Relaxed surfaces of ScLiMg6O8 (Fm-3m)

Miller indices refer to the conventional cell with roughly a = 8.5 Å. A slab's termination, or an adsorbate's site, needn't be the most stable one. Unless it was free, the lattice is the bulk crystal's, which may come from another functional.

A (100) slab (3 Li, 18 Mg, 24 O and 3 Sc atoms), relaxed in r2SCAN+rVV10 with the first 16 atoms held:
48
Lattice="5.9754 0 0 0 5.9754 0 0 0 25.495" pbc="T T F"
O 0 0 11.739
O 2.988 0 11.707
Mg 1.494 1.494 11.707
Mg 4.482 1.494 11.707
O 0 2.988 11.707
O 2.988 2.988 11.675
Mg 1.494 4.482 11.707
Mg 4.482 4.482 11.707
Sc 0 0 13.82
Mg 2.988 0 13.82
O 1.471 1.471 13.82
O 4.504 1.471 13.82
Mg 0 2.988 13.82
Li 2.988 2.988 13.82
O 1.471 4.504 13.82
O 4.504 4.504 13.82
O 0 0 7.348
O 2.988 0 7.502
Mg 1.451 1.451 7.514
Mg 4.524 1.451 7.514
O 0 2.988 7.502
O 2.988 2.988 7.466
Mg 1.451 4.524 7.514
Mg 4.524 4.524 7.514
Li 0 0 9.634
Mg 2.988 0 9.598
O 1.515 1.515 9.603
O 4.461 1.515 9.603
Mg 0 2.988 9.598
Sc 2.988 2.988 9.573
O 1.515 4.461 9.603
O 4.461 4.461 9.603
O 0 0 15.899
O 2.988 0 15.917
Mg 1.495 1.495 15.939
Mg 4.481 1.495 15.939
O 0 2.988 15.917
Mg 1.495 4.481 15.939
Mg 4.481 4.481 15.939
O 2.988 2.988 16.008
Li 0 0 17.994
Mg 2.988 0 17.998
O 1.529 1.529 18.042
O 4.447 1.529 18.042
Mg 0 2.988 17.998
O 1.529 4.447 18.042
O 4.447 4.447 18.042
Sc 2.988 2.988 18.064

A (110) slab (4 Li, 24 Mg, 32 O and 4 Sc atoms), relaxed in r2SCAN+rVV10:
64
Lattice="5.9754 0 0 0 8.4505 0 0 0 26.8508" pbc="T T F"
O 1.54 4.086 7.323
O 4.436 4.086 7.323
Mg 1.502 2.259 7.533
Mg 4.474 2.259 7.533
O 0 1.189 7.743
Mg 0 5.036 7.801
Sc 2.988 4.51 8.683
O 2.988 1.949 8.761
O 0 6.425 9.051
O 2.988 6.424 9.099
Mg 0 8.284 9.05
Li 2.988 8.321 9.26
O 1.462 0.126 10.434
O 4.513 0.126 10.434
O 1.604 4.164 10.382
O 4.371 4.164 10.382
Mg 1.469 6.225 10.392
Mg 4.506 6.225 10.392
Mg 1.587 2.197 10.542
Mg 4.389 2.197 10.542
Li 0 4.206 11.716
Sc 0 0.019 11.933
O 0 2.122 11.874
Mg 2.988 4.262 11.893
O 0 6.388 11.914
O 2.988 2.107 11.98
O 2.988 6.365 11.967
Mg 2.988 8.442 11.984
O 1.456 0.019 13.391
O 4.52 0.019 13.391
Mg 1.49 6.35 13.396
Mg 4.486 6.35 13.396
Mg 1.498 2.125 13.455
Mg 4.477 2.125 13.455
O 1.532 4.244 13.46
O 4.443 4.244 13.46
O 0 2.14 14.884
O 2.988 2.163 14.936
Mg 0 4.217 14.867
Sc 2.988 4.244 14.918
O 0 6.332 14.871
Mg 0 0.037 14.957
O 2.988 6.347 14.977
Li 2.988 8.431 15.135
Mg 1.401 6.422 16.309
Mg 4.574 6.422 16.309
O 1.526 4.352 16.417
O 4.45 4.352 16.417
Mg 1.518 2 16.458
Mg 4.457 2 16.458
O 1.383 8.389 16.469
O 4.592 8.389 16.469
Li 0 4.095 17.591
O 0 2.199 17.752
O 2.988 2.2 17.799
Mg 2.988 4.059 17.801
O 0 6.175 18.09
Sc 0 0.285 18.168
Mg 2.988 0.811 19.049
O 2.988 5.414 19.107
Mg 1.486 6.484 19.317
Mg 4.489 6.484 19.317
O 1.448 8.311 19.528
O 4.527 8.311 19.528

A (210) slab (6 Li, 36 Mg, 48 O and 6 Sc atoms), relaxed in r2SCAN+rVV10 with the first 32 atoms held:
96
Lattice="8.4505 0 0 -4.2252 9.4479 0 0 0 25.3355" pbc="T T F"
Mg 2.113 0 11.243
Mg 6.338 0 11.243
O -2.113 4.724 11.243
Mg 0 4.724 11.243
O 2.113 4.724 11.243
Mg 4.225 4.724 11.243
O 0 9.419 11.229
O 0 0.029 11.258
Sc 0 1.89 12.188
O 2.081 1.89 12.188
Li 4.225 1.89 12.188
O 6.37 1.89 12.188
Mg -2.113 6.614 12.188
O 0 6.628 12.16
Mg 2.113 6.614 12.188
O 4.225 6.599 12.217
O 0 3.751 13.119
Mg 2.113 3.779 13.133
O 4.225 3.808 13.147
Mg 6.338 3.779 13.133
O -2.113 8.503 13.133
Mg 0 8.503 13.133
O 2.113 8.503 13.133
Mg 4.225 8.503 13.133
O 0 0.959 14.049
Mg 2.113 0.945 14.078
O 4.225 0.931 14.106
Mg 6.338 0.945 14.078
O -2.145 5.669 14.078
Li 0 5.669 14.078
O 2.145 5.669 14.078
Sc 4.225 5.669 14.078
O 4.225 1.983 7.436
O 0 1.993 7.489
O -2.113 6.752 7.503
Mg 0 6.754 7.544
O 2.113 6.752 7.503
Mg 1.967 2.068 7.573
Mg 6.484 2.068 7.573
Mg 4.225 6.832 7.619
Sc 4.225 3.715 8.422
Li 0 3.701 8.547
O 2.168 3.765 8.491
O 6.282 3.765 8.491
Mg -2.189 8.458 8.519
O 0 8.503 8.463
Mg 2.189 8.458 8.519
O 4.225 8.55 8.454
Mg 0 0.926 9.245
Mg 4.225 0.92 9.246
Mg -2.106 5.64 9.247
Mg 2.106 5.64 9.247
O 2.12 0.93 9.288
O 6.331 0.93 9.288
O 4.225 5.628 9.251
O 0 5.69 9.312
O 0 2.822 10.346
Mg 2.118 2.842 10.331
O 4.225 2.845 10.252
Mg 6.333 2.842 10.331
O -2.079 7.556 10.344
Sc 0 7.558 10.32
O 2.079 7.556 10.344
Li 4.225 7.596 10.354
Mg 0 2.848 14.995
O 2.104 2.846 14.985
Mg 4.225 2.823 14.972
O 6.347 2.846 14.985
Mg -2.105 7.549 14.979
Mg 2.105 7.549 14.979
O 4.225 7.539 14.973
O 0 7.622 15.001
O 4.225 4.744 16
Li 0 0.031 16.114
O 2.131 0.025 16.081
Sc 4.225 0.015 16.116
O 6.319 0.025 16.081
Mg 2.126 4.723 16.1
Mg 6.325 4.723 16.1
O 0 4.693 16.151
Mg 2.127 1.946 16.81
O 4.225 1.906 16.811
Mg 6.323 1.946 16.81
O -2.105 6.605 16.803
Mg 0 6.632 16.762
O 2.105 6.605 16.803
Mg 4.225 6.634 16.836
O 0 1.918 16.858
Li 4.225 3.563 17.741
Mg -2.227 8.291 17.76
O 0 8.329 17.837
Mg 2.227 8.291 17.76
Sc 0 3.575 17.865
O 2.018 3.615 17.852
O 6.432 3.615 17.852
O 4.225 8.261 17.949

A (311) slab (4 Li, 24 Mg, 32 O and 4 Sc atoms), relaxed in r2SCAN+rVV10 with the first 28 atoms held:
64
Lattice="5.9754 0 0 -2.9877 9.909 0 0 0 25.1013" pbc="T T F"
Mg 1.494 3.153 10.645
Mg 4.482 3.153 10.645
Mg 0 8.107 10.645
Li 2.988 8.107 10.645
O 0 4.518 11.253
O 2.988 4.504 11.281
O -1.471 9.479 11.291
O 1.471 9.479 11.291
Mg 0 0.901 11.918
Sc 2.988 0.901 11.918
Mg -1.494 5.855 11.918
Mg 1.494 5.855 11.918
O 1.516 2.232 12.546
O 4.459 2.232 12.546
O 0 7.207 12.555
O 2.988 7.193 12.584
Li 0 3.603 13.192
Mg 2.988 3.603 13.192
Mg -1.494 8.558 13.192
Mg 1.494 8.558 13.192
O 0 0 13.829
O 2.988 0.014 13.801
O 1.516 4.975 13.839
O 4.459 4.975 13.839
Mg 1.494 1.351 14.466
Mg 4.482 1.351 14.466
Mg 0 6.306 14.466
Sc 2.988 6.306 14.466
O 4.524 1.675 7.529
O 0.026 6.706 7.563
Mg -0.15 2.852 8.137
Li 3.223 2.887 8.054
Mg -1.377 7.878 8.21
Mg 1.392 7.929 8.212
O 3.018 8.958 8.611
O 1.456 4.009 8.724
O 4.467 4.163 8.842
O -0.026 9.133 8.883
Mg 4.46 0.582 9.09
Sc 0.014 5.475 9.115
Mg 1.434 0.402 9.434
Mg 2.977 5.323 9.453
O 0.034 1.788 10.022
O 1.521 6.733 9.978
O -1.494 6.757 9.994
O 2.949 1.813 10.094
O -1.487 7.606 15.136
O 3.035 2.678 15.155
O 1.486 7.626 15.158
O -0.015 2.694 15.388
Li -0.061 9.005 15.52
Mg 4.524 4.098 15.628
Mg 2.949 8.932 15.936
Mg 1.533 3.984 15.966
O 1.464 0.387 16.306
O 3.036 5.293 16.338
O 4.524 0.567 16.514
O 0.004 5.502 16.496
Mg 2.928 1.569 16.868
Mg -1.597 6.646 16.97
Mg 1.624 6.622 16.98
Sc 0.2 1.617 17.126
O 2.992 7.801 17.599
O 1.646 2.787 17.666
